Relaxed structures: BaCu2O3

One point defect at a time was put into BaCu2O3: O vacancy (3-fold site); Cu interstitial. The perfect cell has 36 atoms. Its lattice was held, and the atoms relaxed.

BaCu2O3 (Cmmm), relaxed in r2SCAN+D4:
{"group": "Cmmm", "cell": {"a": 3.973, "b": 11.53, "c": 3.869}, "sites": [["Ba", "2a", 0, 0, 0], ["Cu", "4j", 0, 0.3361, 0.5], ["O", "2c", 0, 0.5, 0.5], ["O", "4j", 0, 0.1741, 0.5]]}

A neutral O vacancy (3-fold site) in BaCu2O3 (Cmmm), 36-atom cell, relaxed in r2SCAN:
35
Lattice="0 0 -7.7982 5.9696 -5.7711 0 -5.9696 -5.7711 0" pbc="T T T"
Ba -5.949 -5.771 -7.772
Ba -2.01 -5.771 -7.772
Cu 1.99 -9.598 -5.849
O 0.138 -9.504 -5.849
O -2.081 -7.814 -5.849
Cu -0.002 -7.65 -5.849
O 1.99 -7.717 -5.849
Cu 3.982 -7.65 -5.849
O -3.98 -5.669 -5.849
O 0.028 -5.737 -5.849
O 3.951 -5.737 -5.849
Cu 0.043 -3.868 -5.849
Cu 3.937 -3.868 -5.849
O -2.128 -3.733 -5.849
Cu 1.99 -2.084 -5.849
O 0.091 -2.043 -5.849
Ba -5.949 -5.771 -3.926
Ba -2.01 -5.771 -3.926
Ba 1.99 -5.802 -3.864
O 0.003 -9.538 -1.95
O -1.998 -7.786 -1.95
O 1.99 -7.777 -1.95
Cu -3.98 -7.668 -1.95
Cu -0.014 -7.669 -1.95
Cu 3.994 -7.669 -1.95
O -3.98 -5.774 -1.95
O 0.004 -5.778 -1.95
O 3.976 -5.778 -1.95
Cu -3.98 -3.882 -1.95
Cu -0.005 -3.886 -1.95
Cu 3.985 -3.886 -1.95
O -1.993 -3.767 -1.95
O 1.99 -3.77 -1.95
O 0.008 -2.015 -1.95
Ba 1.99 -5.802 -0.035

A neutral O vacancy (3-fold site) in BaCu2O3 (Cmmm), 36-atom cell, relaxed in PBEsol:
35
Lattice="0 0 -7.7125 5.9387 -5.7494 0 -5.9387 -5.7494 0" pbc="T T T"
Ba -5.92 -5.745 -7.686
Ba -1.998 -5.746 -7.686
Cu 1.98 -9.57 -5.784
O 0.126 -9.473 -5.784
O -2.069 -7.78 -5.784
O 1.98 -7.688 -5.784
Cu -0.006 -7.619 -5.784
Cu 3.965 -7.619 -5.784
O -3.959 -5.667 -5.784
O 0.028 -5.713 -5.784
O 3.931 -5.713 -5.784
Cu 0.05 -3.852 -5.784
Cu 3.909 -3.852 -5.784
O -2.106 -3.723 -5.784
Cu 1.98 -2.064 -5.784
O 0.089 -2.031 -5.784
Ba -5.92 -5.745 -3.883
Ba -1.998 -5.746 -3.883
Ba 1.98 -5.787 -3.823
O 0.002 -9.502 -1.928
O -1.988 -7.757 -1.928
O 1.98 -7.748 -1.928
Cu -3.959 -7.634 -1.928
Cu -0.015 -7.637 -1.928
Cu 3.974 -7.637 -1.928
O -3.959 -5.751 -1.928
O 0.006 -5.757 -1.928
O 3.953 -5.757 -1.928
Cu -3.959 -3.87 -1.928
Cu -0.004 -3.875 -1.928
Cu 3.963 -3.875 -1.928
O -1.982 -3.752 -1.928
O 1.98 -3.755 -1.928
O 0.009 -2.007 -1.928
Ba 1.98 -5.787 -0.033

A neutral O vacancy (3-fold site) in BaCu2O3 (Cmmm), 36-atom cell, relaxed in r2SCAN+D4:
35
Lattice="0 0 -7.7376 5.9594 -5.765 0 -5.9594 -5.765 0" pbc="T T T"
Ba -5.939 -5.766 -7.711
Ba -2.007 -5.766 -7.711
Cu 1.986 -9.589 -5.803
O 0.136 -9.496 -5.803
O -2.077 -7.806 -5.803
O 1.986 -7.711 -5.803
Cu -0.003 -7.643 -5.803
Cu 3.976 -7.643 -5.803
O -3.973 -5.665 -5.803
O 0.03 -5.731 -5.803
O 3.943 -5.731 -5.803
Cu 0.041 -3.864 -5.803
Cu 3.932 -3.864 -5.803
O -2.123 -3.731 -5.803
Cu 1.986 -2.091 -5.803
O 0.09 -2.041 -5.803
Ba -5.939 -5.766 -3.895
Ba -2.007 -5.766 -3.895
Ba 1.986 -5.791 -3.837
O 0.004 -9.527 -1.934
O -1.993 -7.777 -1.934
O 1.986 -7.767 -1.934
Cu -3.973 -7.659 -1.934
Cu -0.013 -7.659 -1.934
Cu 3.986 -7.659 -1.934
O -3.973 -5.767 -1.934
O 0.002 -5.771 -1.934
O 3.971 -5.771 -1.934
Cu -3.973 -3.876 -1.934
Cu -0.006 -3.881 -1.934
Cu 3.979 -3.881 -1.934
O -1.99 -3.762 -1.934
O 1.986 -3.765 -1.934
O 0.007 -2.012 -1.934
Ba 1.986 -5.791 -0.031

A neutral Cu interstitial in BaCu2O3 (Cmmm), 36-atom cell, relaxed in r2SCAN:
{"group": "Amm2", "cell": {"a": 7.798, "b": 11.939, "c": 11.542}, "sites": [["Ba", "2a", 0, 0, 0.9957], ["Ba", "2b", 0.5, 0, 0.0438], ["Ba", "4d", 0, 0.1684, 0.4983], ["Ba", "4e", 0.5, 0.1673, 0.5022], ["Cu", "2b", 0.5, 0, 0.7957], ["Cu", "4c", 0.242, 0, 0.3368], ["Cu", "4c", 0.2423, 0, 0.6595], ["Cu", "8f", 0.2366, 0.1678, 0.1656], ["Cu", "8f", 0.2559, 0.1697, 0.8371], ["O", "4c", 0.2282, 0, 0.1761], ["O", "4c", 0.2479, 0, 0.4982], ["O", "4c", 0.2666, 0, 0.8234], ["O", "8f", 0.2447, 0.168, 0.6735], ["O", "8f", 0.2471, 0.1652, 0.3281], ["O", "8f", 0.2515, 0.1638, 0.0016]]}

A neutral Cu interstitial in BaCu2O3 (Cmmm), 36-atom cell, relaxed in PBEsol:
{"group": "Amm2", "cell": {"a": 7.712, "b": 11.877, "c": 11.499}, "sites": [["Ba", "2a", 0, 0, 0.9963], ["Ba", "2b", 0.5, 0, 0.0441], ["Ba", "4d", 0, 0.1685, 0.4979], ["Ba", "4e", 0.5, 0.1673, 0.5025], ["Cu", "2b", 0.5, 0, 0.796], ["Cu", "4c", 0.2413, 0, 0.6591], ["Cu", "4c", 0.2415, 0, 0.3369], ["Cu", "8f", 0.2357, 0.168, 0.1654], ["Cu", "8f", 0.2564, 0.1696, 0.8374], ["O", "4c", 0.2275, 0, 0.1761], ["O", "4c", 0.2489, 0, 0.4981], ["O", "4c", 0.2643, 0, 0.8234], ["O", "8f", 0.2445, 0.1677, 0.6734], ["O", "8f", 0.2467, 0.1654, 0.3281], ["O", "8f", 0.252, 0.1632, 0.0016]]}

A neutral Cu interstitial in BaCu2O3 (Cmmm), 36-atom cell, relaxed in r2SCAN+D4:
{"group": "Amm2", "cell": {"a": 7.738, "b": 11.919, "c": 11.53}, "sites": [["Ba", "2a", 0, 0, 0.9952], ["Ba", "2b", 0.5, 0, 0.0435], ["Ba", "4d", 0, 0.1685, 0.4981], ["Ba", "4e", 0.5, 0.1672, 0.5025], ["Cu", "2b", 0.5, 0, 0.7955], ["Cu", "4c", 0.2407, 0, 0.6595], ["Cu", "4c", 0.2421, 0, 0.3368], ["Cu", "8f", 0.2361, 0.1678, 0.1657], ["Cu", "8f", 0.2556, 0.1697, 0.8371], ["O", "4c", 0.2276, 0, 0.1761], ["O", "4c", 0.2479, 0, 0.4982], ["O", "4c", 0.265, 0, 0.8236], ["O", "8f", 0.244, 0.168, 0.6735], ["O", "8f", 0.2474, 0.1651, 0.3281], ["O", "8f", 0.2517, 0.1638, 0.0016]]}
